Relaxed point defects in Na5Hf4Au3O12 (Cmcm)

Each is one defect in a periodic cell, named by the atoms that it adds and removes. Nearby atoms may have rearranged, and its site needn't be the most stable one. Unless it was free, the lattice is the bulk crystal's, which may come from another functional.

O in place of one Au atom (Au17Hf24Na30O73, charge -2, atomic moments summing to 0.9 μB), loosely relaxed in r2SCAN:
144
Lattice="-9.7892 0 0 -4.8946 8.4959 0 0 0 -23.3296" pbc="T T T"
Na -6.397 0.057 -23.296
Na -3.41 0.052 -23.29
Na -4.901 2.789 -23.291
Na -11.298 2.872 -23.288
Na -8.3 2.873 -23.326
Na -9.785 5.622 -23.286
Na -6.413 5.743 -23.271
Na -3.417 5.726 -23.287
Na -4.931 8.449 -23.271
O -9.792 1.705 -21.863
O -6.733 7.693 -21.854
O -6.75 2.041 -21.828
O -3.068 2.059 -21.817
O -4.917 4.492 -21.841
O -11.639 4.868 -21.827
O -7.98 4.852 -21.849
O -9.818 7.335 -21.831
O -12.838 7.721 -21.832
Hf -1.701 0.946 -20.663
Hf -8.192 0.988 -20.728
Hf -6.574 3.818 -20.726
Hf -3.284 3.815 -20.696
Hf -11.452 6.641 -20.698
Hf -8.17 6.693 -20.663
Na -9.815 3.816 -20.255
Na -4.919 0.987 -19.882
Na -4.954 6.667 -19.681
O -9.806 0.437 -19.592
O -7.932 2.719 -19.582
O -1.915 2.732 -19.566
O -4.925 3.206 -19.56
O -12.79 5.536 -19.598
O -6.891 5.494 -19.586
O -9.825 5.999 -19.568
O -11.733 8.372 -19.559
O -7.925 8.382 -19.645
Au -9.755 0.487 -17.5
Au -8.046 2.791 -17.5
Au -1.853 2.761 -17.5
Au -4.924 3.189 -17.499
Au -6.92 5.439 -17.5
Au -12.793 5.536 -17.5
Au -9.833 5.936 -17.5
O -5.232 6.853 -17.501
Au -11.713 8.388 -17.499
O -9.804 0.437 -15.409
O -7.93 2.717 -15.417
O -1.914 2.731 -15.434
O -4.924 3.204 -15.438
O -12.789 5.534 -15.402
O -6.89 5.492 -15.413
O -9.823 5.998 -15.431
O -11.731 8.37 -15.44
O -7.922 8.381 -15.355
Na -4.952 6.667 -15.324
Na -4.916 0.984 -15.117
Na -9.814 3.814 -14.747
Hf -1.699 0.945 -14.337
Hf -8.19 0.987 -14.271
Hf -6.572 3.816 -14.273
Hf -3.282 3.814 -14.302
Hf -11.451 6.639 -14.301
Hf -8.168 6.691 -14.337
O -6.748 2.039 -13.172
O -3.065 2.058 -13.181
O -4.915 4.49 -13.158
O -11.636 4.866 -13.172
O -9.816 7.334 -13.169
O -12.836 7.72 -13.168
O -9.79 1.704 -13.137
O -7.978 4.851 -13.149
O -6.729 7.692 -13.147
Na -3.406 0.05 -11.708
Na -6.394 0.053 -11.704
Na -4.9 2.786 -11.709
Na -11.296 2.871 -11.71
Na -8.299 2.872 -11.672
Na -9.782 5.62 -11.713
Na -6.409 5.742 -11.728
Na -3.415 5.724 -11.711
Na -4.929 8.45 -11.728
O -7.948 0.803 -10.069
O -1.857 0.8 -10.072
O -4.903 1.163 -10.091
O -6.745 3.631 -10.064
O -3.056 3.631 -10.073
O -9.796 3.995 -10.087
O -11.645 6.464 -10.073
O -7.955 6.467 -10.069
O -4.903 6.83 -10.094
Hf -6.542 1.873 -8.98
Hf -3.262 1.873 -8.985
Hf -11.437 4.705 -8.988
Hf -8.157 4.707 -8.985
Hf -13.054 7.539 -8.989
Hf -6.543 7.537 -8.987
Na -9.803 1.868 -8.696
Na -4.906 4.701 -8.697
Na -9.802 7.532 -8.692
O -6.741 0.099 -7.876
O -3.065 0.1 -7.879
O -4.9 2.564 -7.883
O -7.964 2.93 -7.878
O -1.845 2.933 -7.878
O -9.798 5.397 -7.883
O -12.855 5.764 -7.88
O -6.739 5.766 -7.878
O -4.903 8.228 -7.884
Au -6.677 0.065 -5.834
Au -3.131 0.052 -5.834
Au -4.887 2.636 -5.834
Au -8.027 2.882 -5.834
Au -1.777 2.897 -5.834
Au -9.785 5.476 -5.834
Au -12.921 5.709 -5.834
Au -6.675 5.729 -5.834
Au -4.89 8.305 -5.834
O -6.741 0.098 -3.792
O -3.067 0.099 -3.79
O -4.9 2.564 -3.786
O -7.966 2.93 -3.79
O -1.845 2.932 -3.79
O -9.799 5.397 -3.785
O -12.857 5.763 -3.788
O -6.74 5.766 -3.791
O -4.904 8.228 -3.784
Na -9.804 1.868 -2.97
Na -4.907 4.7 -2.97
Na -9.802 7.532 -2.975
Hf -6.542 1.872 -2.69
Hf -3.263 1.873 -2.683
Hf -11.438 4.704 -2.68
Hf -8.158 4.707 -2.684
Hf -13.055 7.538 -2.68
Hf -6.543 7.537 -2.681
O -7.949 0.803 -1.599
O -1.858 0.8 -1.596
O -4.903 1.163 -1.578
O -6.746 3.63 -1.605
O -3.058 3.631 -1.595
O -9.797 3.995 -1.581
O -11.645 6.464 -1.595
O -7.956 6.466 -1.6
O -4.904 6.829 -1.575

Na in place of one O atom (Au18Hf24Na31O71, charge +1), loosely relaxed in r2SCAN:
144
Lattice="-9.7892 0 0 -4.8946 8.4959 0 0 0 -23.3296" pbc="T T T"
O -6.74 1.94 -21.754
O -3.055 1.938 -21.756
O -4.904 4.38 -21.837
O -11.635 4.787 -21.765
O -7.953 4.786 -21.757
O -9.792 7.247 -21.786
O -12.812 7.65 -21.755
O -6.771 7.649 -21.753
O -9.793 1.513 -21.584
Na -4.898 6.479 -20.957
Hf -6.53 3.743 -20.653
Hf -3.27 3.741 -20.671
Hf -11.417 6.548 -20.654
Hf -8.168 6.549 -20.652
Hf -8.06 0.886 -20.636
Hf -1.733 0.886 -20.633
Na -4.895 0.912 -20.396
Na -9.799 3.706 -20.309
O -4.898 3.048 -19.567
O -12.906 5.517 -19.607
O -6.682 5.522 -19.598
O -9.793 5.844 -19.552
O -7.909 2.675 -19.537
O -1.898 2.681 -19.546
O -11.557 8.323 -19.542
O -8.024 8.323 -19.538
Au -4.892 7.958 -18.774
Au -7.799 2.941 -17.502
Au -2.024 2.96 -17.507
Au -4.91 3.059 -17.507
Au -12.976 5.696 -17.548
Au -6.596 5.7 -17.533
Au -9.794 5.867 -17.503
Au -7.975 8.44 -17.49
Au -11.586 8.451 -17.493
Na -9.817 1.378 -17.062
O -7.948 2.798 -15.459
O -1.84 2.792 -15.459
O -4.894 3.186 -15.465
O -12.841 5.648 -15.496
O -6.726 5.651 -15.486
O -9.784 6.02 -15.468
O -11.672 8.491 -15.458
O -7.894 8.488 -15.456
O -9.787 0.349 -15.254
Na -4.891 1.047 -14.654
Na -9.787 3.887 -14.602
Na -4.888 6.71 -14.643
Hf -11.43 6.714 -14.369
Hf -8.144 6.716 -14.363
Hf -8.171 1.032 -14.26
Hf -1.614 1.031 -14.253
Hf -6.527 3.876 -14.341
Hf -3.256 3.877 -14.345
O -11.639 4.959 -13.27
O -7.934 4.96 -13.268
O -9.787 7.418 -13.263
O -6.722 2.147 -13.22
O -3.063 2.148 -13.22
O -4.891 4.598 -13.248
O -12.807 7.775 -13.209
O -6.766 7.775 -13.201
O -9.786 1.827 -13.129
Na -4.89 2.93 -11.651
Na -9.788 5.773 -11.65
Na -6.407 5.759 -11.665
Na -3.376 5.756 -11.665
Na -9.787 0.139 -11.57
Na -6.392 0.066 -11.632
Na -3.395 0.063 -11.627
Na -11.301 2.933 -11.641
Na -8.269 2.929 -11.639
O -7.947 0.865 -10.086
O -1.835 0.865 -10.085
O -4.892 1.227 -10.111
O -6.726 3.702 -10.088
O -3.056 3.702 -10.089
O -9.786 4.074 -10.117
O -11.624 6.534 -10.091
O -7.949 6.534 -10.091
O -4.892 6.893 -10.107
Hf -6.529 1.934 -8.986
Hf -3.255 1.934 -8.986
Hf -11.424 4.766 -8.988
Hf -8.149 4.767 -8.989
Hf -13.043 7.595 -8.979
Hf -6.531 7.595 -8.978
Na -9.789 1.92 -8.597
Na -4.894 4.754 -8.645
Na -9.788 7.585 -8.597
O -6.745 0.172 -7.877
O -3.041 0.171 -7.879
O -4.891 2.608 -7.882
O -7.938 3.002 -7.886
O -1.849 3.004 -7.883
O -9.786 5.436 -7.881
O -12.832 5.83 -7.884
O -6.744 5.832 -7.881
O -4.892 8.266 -7.875
Au -6.703 0.084 -5.834
Au -3.089 0.07 -5.834
Au -4.884 2.608 -5.834
Au -7.992 2.899 -5.843
Au -1.802 2.916 -5.842
Au -9.776 5.445 -5.834
Au -12.884 5.727 -5.84
Au -6.7 5.745 -5.839
Au -4.883 8.267 -5.824
O -6.766 0.058 -3.783
O -3.025 0.056 -3.78
O -4.895 2.479 -3.781
O -7.926 2.886 -3.79
O -1.866 2.888 -3.792
O -9.789 5.32 -3.782
O -12.824 5.723 -3.785
O -6.757 5.726 -3.788
O -4.894 8.143 -3.77
Na -4.897 4.637 -3.157
Na -9.791 1.812 -3.122
Na -9.79 7.481 -3.117
Hf -6.533 1.809 -2.689
Hf -3.258 1.81 -2.688
Hf -11.424 4.641 -2.699
Hf -8.156 4.641 -2.699
Hf -13.049 7.476 -2.677
Hf -6.53 7.475 -2.676
O -7.953 0.749 -1.557
O -1.837 0.749 -1.557
O -4.895 1.088 -1.567
O -6.737 3.573 -1.569
O -3.052 3.574 -1.568
O -9.789 3.918 -1.565
O -11.625 6.401 -1.573
O -7.954 6.401 -1.571
O -4.894 6.765 -1.538
Na -9.79 0.013 -0.053
Na -6.438 5.489 -0.109
Na -3.358 5.488 -0.115
Na -11.294 8.365 -0.058
Na -8.287 8.365 -0.059
Na -11.32 2.743 -0.044
Na -8.259 2.745 -0.044
Na -4.904 2.748 -0.047
Na -9.79 5.606 -0.044

Na in place of one O atom (Au18Hf24Na31O71, charge +3), loosely relaxed in r2SCAN:
144
Lattice="-9.7892 0 0 -4.8946 8.4959 0 0 0 -23.3296" pbc="T T T"
Na -9.724 4.032 -22.019
O -9.765 1.738 -21.875
O -2.934 2.162 -21.823
O -6.889 2.291 -21.814
O -11.667 4.984 -21.817
O -9.702 7.2 -21.83
O -12.784 7.814 -21.811
O -4.911 4.503 -21.725
O -6.774 7.783 -21.672
Hf -8.152 1.022 -20.696
Hf -1.573 1.117 -20.717
Hf -3.161 3.868 -20.716
Hf -11.463 6.703 -20.695
Hf -6.312 3.661 -20.472
Hf -8.223 6.997 -20.47
Na -4.967 6.669 -20.238
O -7.045 5.457 -19.914
O -9.768 0.386 -19.583
O -1.761 2.849 -19.56
O -12.82 5.63 -19.568
O -2.997 0.143 -19.458
O -7.85 2.696 -19.473
O -4.723 3.13 -19.465
O -9.842 6.129 -19.496
O -11.705 8.432 -19.543
Na -4.952 1.001 -18.986
Na -9.674 3.927 -18.958
Au -6.902 5.53 -17.602
Au -9.784 0.312 -17.503
Au -1.878 2.769 -17.473
Au -12.839 5.622 -17.5
Au -11.788 8.372 -17.453
Au -7.802 2.682 -17.416
Au -4.846 3.296 -17.408
Au -9.821 6.172 -17.426
Au -7.786 8.412 -17.414
O -9.783 0.342 -15.459
O -6.796 5.545 -15.504
O -12.796 5.559 -15.461
O -7.898 2.722 -15.414
O -1.886 2.72 -15.447
O -4.892 3.173 -15.41
O -9.788 6.017 -15.419
O -11.67 8.392 -15.435
O -7.899 8.385 -15.418
Na -4.911 6.648 -14.761
Na -4.89 0.99 -14.676
Na -9.785 3.826 -14.738
Hf -8.147 0.972 -14.272
Hf -1.623 0.98 -14.277
Hf -6.527 3.819 -14.274
Hf -3.243 3.82 -14.279
Hf -11.432 6.646 -14.275
Hf -8.14 6.64 -14.278
O -9.782 1.679 -13.202
O -6.728 2.052 -13.217
O -3.037 2.054 -13.223
O -4.886 4.526 -13.202
O -11.623 4.883 -13.226
O -7.933 4.887 -13.222
O -9.781 7.35 -13.201
O -12.835 7.713 -13.212
O -6.72 7.706 -13.226
Na -9.773 0.016 -11.607
Na -11.26 2.814 -11.602
Na -8.272 2.812 -11.598
Na -4.877 2.85 -11.609
Na -3.385 5.64 -11.605
Na -9.774 5.684 -11.607
Na -6.371 5.65 -11.604
Na -11.261 8.479 -11.607
Na -8.278 8.475 -11.604
O -7.937 0.799 -10.111
O -1.817 0.793 -10.103
O -4.875 1.148 -10.117
O -6.715 3.631 -10.095
O -3.033 3.626 -10.102
O -9.768 3.98 -10.105
O -11.601 6.452 -10.104
O -7.937 6.454 -10.093
O -4.879 6.804 -10.117
Hf -6.512 1.862 -9.002
Hf -3.238 1.861 -9.001
Hf -11.408 4.69 -8.99
Hf -8.133 4.692 -8.983
Hf -13.026 7.522 -9.012
Hf -6.516 7.522 -8.997
Na -9.768 1.856 -8.593
Na -4.877 4.69 -8.601
Na -9.768 7.506 -8.588
O -6.735 0.1 -7.908
O -3.017 0.104 -7.894
O -4.874 2.534 -7.9
O -7.902 2.93 -7.879
O -1.847 2.932 -7.883
O -9.772 5.347 -7.869
O -12.807 5.769 -7.895
O -6.74 5.772 -7.872
O -4.871 8.193 -7.908
Au -6.74 0.089 -5.883
Au -3.021 0.071 -5.862
Au -4.861 2.564 -5.864
Au -12.833 5.7 -5.859
Au -4.869 8.172 -5.877
Au -7.919 2.9 -5.838
Au -1.827 2.904 -5.847
Au -9.757 5.306 -5.823
Au -6.731 5.732 -5.83
O -6.78 0.099 -3.841
O -2.98 0.078 -3.805
O -4.869 2.471 -3.811
O -7.879 2.937 -3.772
O -1.856 2.916 -3.787
O -12.767 5.72 -3.808
O -6.8 5.743 -3.772
O -4.894 8.083 -3.829
O -9.757 5.235 -3.746
Na -9.781 7.462 -3.717
Na -9.761 1.783 -3.591
Na -4.886 4.658 -3.333
Hf -6.491 1.812 -2.727
Hf -3.249 1.815 -2.71
Hf -11.427 4.654 -2.677
Hf -13.035 7.491 -2.73
Hf -6.509 7.491 -2.681
Hf -8.118 4.651 -2.624
O -7.92 0.734 -1.608
O -1.825 0.753 -1.572
O -3.055 3.589 -1.58
O -11.652 6.445 -1.605
O -4.858 6.785 -1.565
O -4.875 1.128 -1.547
O -6.707 3.564 -1.536
O -7.843 6.405 -1.484
O -9.762 4.061 -1.355
Na -9.821 6.172 -0.49
Na -8.282 2.472 -0.325
Na -1.544 2.607 -0.263
Na -6.214 5.546 -0.155
Na -6.39 0 -0.109
Na -4.874 2.848 -0.065
Na -3.361 5.594 -0.138
Na -14.658 8.472 -0.08
Na -8.221 8.491 -0.048

Na in place of one O atom (Au18Hf24Na31O71, charge -1), loosely relaxed in r2SCAN:
144
Lattice="-9.7892 0 0 -4.8946 8.4959 0 0 0 -23.3296" pbc="T T T"
Na -6.369 0.035 -23.287
Na -6.388 5.674 -23.299
O -9.681 7.233 -21.958
O -9.773 1.673 -21.853
O -6.801 2.105 -21.893
O -11.603 4.806 -21.893
O -12.965 7.612 -21.875
O -2.976 2.056 -21.837
O -4.865 4.482 -21.795
O -6.698 7.689 -21.801
O -7.784 4.901 -21.636
Hf -11.353 6.605 -20.758
Hf -8.09 0.88 -20.718
Hf -1.609 0.96 -20.743
Hf -6.467 3.673 -20.689
Hf -3.194 3.793 -20.715
Hf -8.214 6.661 -20.684
Na -9.719 3.738 -20.556
Na -4.837 6.625 -20.41
O -11.346 8.469 -20.11
O -9.782 5.846 -19.733
O -9.782 0.31 -19.59
O -7.886 2.654 -19.573
O -1.821 2.717 -19.566
O -12.737 5.556 -19.613
O -4.816 3.151 -19.55
O -7.829 8.371 -19.55
Na -4.831 0.968 -19.138
Au -6.68 5.521 -18.443
Au -12.35 8.468 -17.749
Na -9.616 4.936 -17.631
Au -9.951 0.343 -17.521
Au -7.835 2.728 -17.501
Au -1.843 2.772 -17.503
Au -4.863 3.297 -17.489
Au -12.719 5.63 -17.528
Au -7.69 8.299 -17.489
Au -10.136 7.482 -17.073
O -9.762 0.375 -15.46
O -7.891 2.74 -15.452
O -1.833 2.737 -15.452
O -4.85 3.202 -15.455
O -7.781 8.347 -15.454
O -12.722 5.574 -15.449
O -6.732 5.555 -15.393
O -9.73 5.845 -15.324
O -11.515 8.461 -15.108
Na -4.846 6.664 -14.837
Na -4.775 1.028 -14.707
Na -9.753 3.758 -14.525
Hf -6.506 3.854 -14.351
Hf -8.078 0.961 -14.278
Hf -1.59 0.971 -14.276
Hf -3.209 3.847 -14.316
Hf -8.097 6.573 -14.332
Hf -11.34 6.662 -14.274
O -9.791 1.699 -13.159
O -3.045 2.045 -13.242
O -6.744 2.085 -13.172
O -4.853 4.515 -13.202
O -11.612 4.846 -13.157
O -7.924 4.85 -13.155
O -6.699 7.726 -13.183
O -9.733 7.348 -13.132
O -12.916 7.657 -13.146
Na -6.397 0.017 -11.67
Na -4.906 2.817 -11.7
Na -11.302 2.857 -11.667
Na -8.266 2.875 -11.67
Na -9.752 5.647 -11.666
Na -6.37 5.694 -11.68
Na -3.378 5.724 -11.698
Na -14.661 8.458 -11.69
Na -8.27 8.49 -11.673
O -7.936 0.8 -10.074
O -1.834 0.798 -10.081
O -4.885 1.162 -10.101
O -6.719 3.635 -10.072
O -3.046 3.632 -10.081
O -9.776 3.988 -10.096
O -11.616 6.468 -10.076
O -7.933 6.462 -10.078
O -4.884 6.819 -10.089
Hf -6.522 1.869 -8.986
Hf -3.247 1.87 -8.99
Hf -11.417 4.702 -8.992
Hf -8.138 4.702 -8.984
Hf -13.035 7.534 -8.984
Hf -6.52 7.534 -8.985
Na -9.777 1.863 -8.713
Na -4.88 4.694 -8.706
Na -9.775 7.529 -8.697
O -6.719 0.097 -7.881
O -3.047 0.098 -7.885
O -4.883 2.561 -7.888
O -7.946 2.927 -7.887
O -1.824 2.928 -7.891
O -9.779 5.396 -7.892
O -12.837 5.757 -7.888
O -6.718 5.76 -7.884
O -4.883 8.229 -7.886
Au -1.759 2.874 -5.852
Au -6.656 0.046 -5.84
Au -3.111 0.03 -5.842
Au -4.87 2.621 -5.842
Au -8.008 2.859 -5.845
Au -9.762 5.461 -5.847
Au -12.905 5.694 -5.846
Au -6.65 5.705 -5.845
Au -4.872 8.288 -5.839
O -6.712 0.069 -3.793
O -3.04 0.063 -3.793
O -4.874 2.532 -3.794
O -7.928 2.895 -3.8
O -1.819 2.893 -3.808
O -9.766 5.369 -3.798
O -12.836 5.736 -3.8
O -6.706 5.733 -3.8
O -4.874 8.194 -3.789
Na -9.77 1.831 -3.007
Na -4.875 4.665 -2.985
Na -9.77 7.496 -2.986
Hf -6.507 1.839 -2.701
Hf -3.237 1.838 -2.703
Hf -11.414 4.669 -2.727
Hf -8.124 4.67 -2.714
Hf -13.024 7.506 -2.692
Hf -6.512 7.5 -2.696
O -7.925 0.775 -1.596
O -1.821 0.771 -1.602
O -4.872 1.136 -1.578
O -6.719 3.603 -1.603
O -3.037 3.607 -1.617
O -9.768 3.947 -1.606
O -11.603 6.429 -1.616
O -7.924 6.422 -1.598
O -4.876 6.786 -1.587
Na -8.3 2.746 -0.101
Na -11.278 2.835 -0.052
Na -9.811 5.646 -0.122
Na -3.363 0.007 0
Na -4.861 2.795 0.001
Na -3.378 5.669 -0.022
Na -4.876 8.44 -0.006

Na in place of one O atom (Au18Hf24Na31O71, charge -3), loosely relaxed in r2SCAN:
144
Lattice="-9.7892 0 0 -4.8946 8.4959 0 0 0 -23.3296" pbc="T T T"
Na -6.334 5.685 -23.275
O -2.798 2.023 -21.989
O -6.779 1.998 -21.895
O -11.515 4.889 -21.886
O -9.677 1.631 -21.827
O -4.833 4.615 -21.813
O -9.7 7.312 -21.784
O -12.77 7.671 -21.825
O -6.667 7.644 -21.741
O -7.735 4.921 -21.481
Hf -3.114 3.689 -20.781
Hf -8.109 0.905 -20.698
Hf -1.551 1.023 -20.731
Hf -6.329 3.559 -20.746
Hf -11.402 6.567 -20.737
Hf -8.138 6.708 -20.65
Na -9.614 3.823 -20.416
Na -4.851 6.559 -20.283
O -4.682 2.666 -20.174
O -1.676 2.752 -19.705
O -9.729 0.262 -19.574
O -7.814 2.625 -19.568
O -12.708 5.458 -19.602
O -7.811 8.443 -19.563
O -9.801 5.983 -19.545
O -11.734 8.257 -19.516
Na -4.919 0.768 -19.379
Au -5.309 4.17 -18.082
Au -7.08 5.916 -18.073
Au -9.727 0.232 -17.516
Au -7.848 2.741 -17.5
Na -11.01 2.983 -17.476
Au -12.755 5.504 -17.525
Au -9.833 5.914 -17.487
Au -11.692 8.348 -17.464
Au -7.768 8.36 -17.527
Au -4.014 2.147 -17.216
O -9.765 0.315 -15.476
O -7.917 2.76 -15.455
O -12.775 5.535 -15.468
O -7.843 8.35 -15.489
O -6.746 5.553 -15.369
O -9.776 5.952 -15.445
O -11.628 8.402 -15.436
O -1.772 2.782 -15.322
O -4.893 3.136 -15.203
Na -4.869 6.632 -14.702
Na -4.866 0.956 -14.633
Na -9.748 3.835 -14.478
Hf -8.123 0.999 -14.326
Hf -1.617 1.015 -14.337
Hf -3.24 3.78 -14.294
Hf -6.492 3.857 -14.298
Hf -11.41 6.629 -14.299
Hf -8.085 6.596 -14.317
O -12.841 7.712 -13.253
O -9.767 1.672 -13.225
O -6.766 2.036 -13.204
O -3.059 2.001 -13.192
O -11.615 4.916 -13.184
O -8.002 4.88 -13.161
O -9.792 7.369 -13.233
O -6.73 7.713 -13.227
O -4.885 4.613 -13.123
Na -9.786 0.02 -11.67
Na -6.392 0.008 -11.659
Na -3.372 0.006 -11.669
Na -8.275 2.834 -11.651
Na -9.765 5.702 -11.656
Na -11.268 2.809 -11.646
Na -4.89 2.879 -11.648
Na -6.379 5.658 -11.637
Na -3.398 5.654 -11.634
O -7.958 0.835 -10.158
O -1.783 0.84 -10.187
O -4.883 1.177 -10.157
O -6.706 3.64 -10.15
O -3.045 3.643 -10.166
O -9.772 3.936 -10.228
O -11.622 6.496 -10.15
O -7.93 6.493 -10.154
O -4.871 6.843 -10.148
Hf -3.229 1.89 -9.056
Hf -6.519 1.896 -9.038
Hf -11.383 4.719 -9.047
Hf -8.164 4.728 -9.034
Hf -13.026 7.555 -9.027
Hf -6.526 7.561 -9.032
Na -9.764 1.883 -8.627
Na -4.88 4.716 -8.543
Na -9.771 7.549 -8.506
O -9.778 5.32 -8.067
O -6.792 0.173 -7.955
O -2.968 0.176 -8.004
O -4.869 2.54 -7.914
O -7.894 2.979 -7.903
O -1.852 2.968 -7.914
O -12.787 5.797 -7.919
O -6.761 5.807 -7.923
O -4.88 8.21 -7.907
Au -6.639 0.123 -5.851
Au -1.771 2.928 -5.86
Au -12.713 5.787 -5.855
Au -9.804 6.435 -5.86
Au -3.21 0.032 -5.843
Au -4.828 2.571 -5.848
Au -7.889 2.945 -5.843
Au -6.825 5.814 -5.841
Au -4.856 8.251 -5.848
O -4.807 2.53 -3.778
O -7.817 2.982 -3.778
O -1.796 2.965 -3.801
O -12.72 5.794 -3.784
O -6.706 5.802 -3.757
O -4.823 8.181 -3.785
O -6.737 0.175 -3.738
O -2.905 0.155 -3.683
O -9.697 5.313 -3.622
Na -9.703 1.87 -3.188
Na -4.815 4.712 -3.178
Na -9.715 7.545 -3.224
Hf -6.448 1.888 -2.653
Hf -3.159 1.879 -2.651
Hf -11.32 4.716 -2.678
Hf -12.963 7.548 -2.668
Hf -8.091 4.721 -2.636
Hf -6.461 7.546 -2.645
O -11.552 6.487 -1.556
O -7.891 0.82 -1.533
O -1.703 0.836 -1.521
O -4.809 1.176 -1.534
O -6.647 3.619 -1.511
O -2.975 3.643 -1.549
O -9.696 3.945 -1.46
O -7.851 6.476 -1.492
O -4.803 6.825 -1.539
Na -8.255 2.702 -0.125
Na -11.136 2.812 -0.12
Na -4.76 2.901 -0.075
Na -3.338 5.648 -0.069
Na -9.775 5.751 -0.106
Na -14.606 8.495 -0.051
Na -6.303 0.038 -0.019
Na -3.286 0.051 -0.004

Na in place of one O atom (Au18Hf24Na31O71, charge +2, atomic moments summing to 0.4 μB), loosely relaxed in r2SCAN:
144
Lattice="-9.7892 0 0 -4.8946 8.4959 0 0 0 -23.3296" pbc="T T T"
O -9.758 1.682 -21.841
O -2.998 2.084 -21.773
O -11.63 4.931 -21.814
O -9.736 7.351 -21.751
O -12.805 7.747 -21.769
O -6.725 2.108 -21.736
O -4.895 4.51 -21.735
O -6.749 7.731 -21.699
Na -9.733 3.869 -21.21
Hf -8.133 0.982 -20.67
Hf -1.581 1.035 -20.697
Hf -3.188 3.844 -20.705
Hf -11.43 6.669 -20.673
Na -4.882 1.001 -20.467
Hf -6.384 3.73 -20.515
Hf -8.159 6.828 -20.506
Na -4.902 6.66 -20.303
O -6.804 5.549 -19.655
O -9.766 0.33 -19.567
O -7.988 2.791 -19.571
O -1.731 2.824 -19.591
O -12.815 5.595 -19.565
O -9.789 5.91 -19.575
O -11.599 8.442 -19.572
O -3.061 0.05 -19.523
O -4.791 3.064 -19.533
Na -9.74 3.85 -18.652
Au -9.778 0.27 -17.501
Au -7.744 2.647 -17.477
Au -1.974 2.675 -17.49
Au -4.852 3.073 -17.468
Au -12.844 5.597 -17.506
Au -6.76 5.576 -17.542
Au -9.788 6.181 -17.472
Au -11.591 8.443 -17.503
Au -7.947 8.459 -17.466
O -9.771 0.318 -15.463
O -7.868 2.702 -15.456
O -1.879 2.707 -15.459
O -12.79 5.549 -15.472
O -6.757 5.55 -15.487
O -11.633 8.393 -15.465
O -4.876 3.13 -15.442
O -9.774 6.013 -15.448
O -7.907 8.391 -15.446
Na -9.766 3.81 -14.764
Na -4.874 6.638 -14.765
Na -4.873 0.973 -14.675
Hf -8.13 0.965 -14.313
Hf -1.617 0.968 -14.308
Hf -6.511 3.802 -14.312
Hf -3.239 3.804 -14.309
Hf -11.415 6.637 -14.315
Hf -8.13 6.635 -14.311
O -7.927 4.872 -13.253
O -9.77 1.675 -13.228
O -6.726 2.045 -13.23
O -3.028 2.044 -13.234
O -4.879 4.506 -13.224
O -11.617 4.875 -13.247
O -9.773 7.336 -13.217
O -12.822 7.706 -13.246
O -6.724 7.705 -13.238
Na -9.78 0.019 -11.619
Na -11.279 2.817 -11.622
Na -8.284 2.819 -11.619
Na -4.882 2.849 -11.618
Na -6.387 5.649 -11.623
Na -3.395 5.646 -11.617
Na -9.781 5.683 -11.618
Na -11.28 8.481 -11.625
Na -8.285 8.482 -11.621
O -7.943 0.805 -10.107
O -1.828 0.803 -10.104
O -4.883 1.155 -10.113
O -6.721 3.638 -10.102
O -3.045 3.635 -10.105
O -9.776 3.987 -10.112
O -11.619 6.465 -10.107
O -7.941 6.466 -10.103
O -4.884 6.816 -10.116
Hf -6.522 1.871 -8.994
Hf -3.246 1.872 -8.99
Hf -11.416 4.702 -8.991
Hf -8.14 4.703 -8.986
Hf -13.035 7.535 -8.994
Hf -6.523 7.534 -8.991
Na -9.778 1.867 -8.622
Na -4.886 4.704 -8.62
Na -9.778 7.53 -8.622
O -6.738 0.11 -7.896
O -3.029 0.11 -7.892
O -4.884 2.551 -7.899
O -7.922 2.94 -7.89
O -1.844 2.942 -7.89
O -9.779 5.379 -7.892
O -12.818 5.773 -7.894
O -6.743 5.777 -7.883
O -4.883 8.21 -7.899
Au -6.696 0.083 -5.857
Au -4.87 2.605 -5.855
Au -12.863 5.724 -5.851
Au -4.878 8.254 -5.854
Au -3.076 0.067 -5.847
Au -7.972 2.899 -5.844
Au -1.794 2.911 -5.848
Au -9.763 5.417 -5.844
Au -6.703 5.74 -5.838
O -6.754 0.109 -3.807
O -3.02 0.103 -3.791
O -4.879 2.529 -3.799
O -7.918 2.944 -3.786
O -1.855 2.935 -3.793
O -9.773 5.334 -3.782
O -12.804 5.766 -3.796
O -6.764 5.767 -3.781
O -4.892 8.171 -3.798
Na -9.783 1.836 -3.233
Na -4.881 4.695 -3.176
Na -9.785 7.507 -3.236
Hf -6.51 1.859 -2.724
Hf -3.255 1.856 -2.701
Hf -11.423 4.686 -2.705
Hf -8.141 4.688 -2.672
Hf -13.04 7.525 -2.709
Hf -6.524 7.521 -2.692
O -7.939 0.791 -1.586
O -1.825 0.795 -1.57
O -4.886 1.151 -1.557
O -6.717 3.617 -1.562
O -3.061 3.63 -1.581
O -11.616 6.472 -1.587
O -4.881 6.806 -1.558
O -9.784 4.001 -1.516
O -7.934 6.457 -1.542
Na -8.254 2.613 -0.215
Na -11.311 2.718 -0.187
Na -9.853 5.897 -0.24
Na -9.767 0.005 -0.079
Na -4.899 2.884 -0.081
Na -6.351 5.624 -0.084
Na -3.374 5.629 -0.107
Na -11.289 8.48 -0.103
Na -8.246 8.46 -0.063
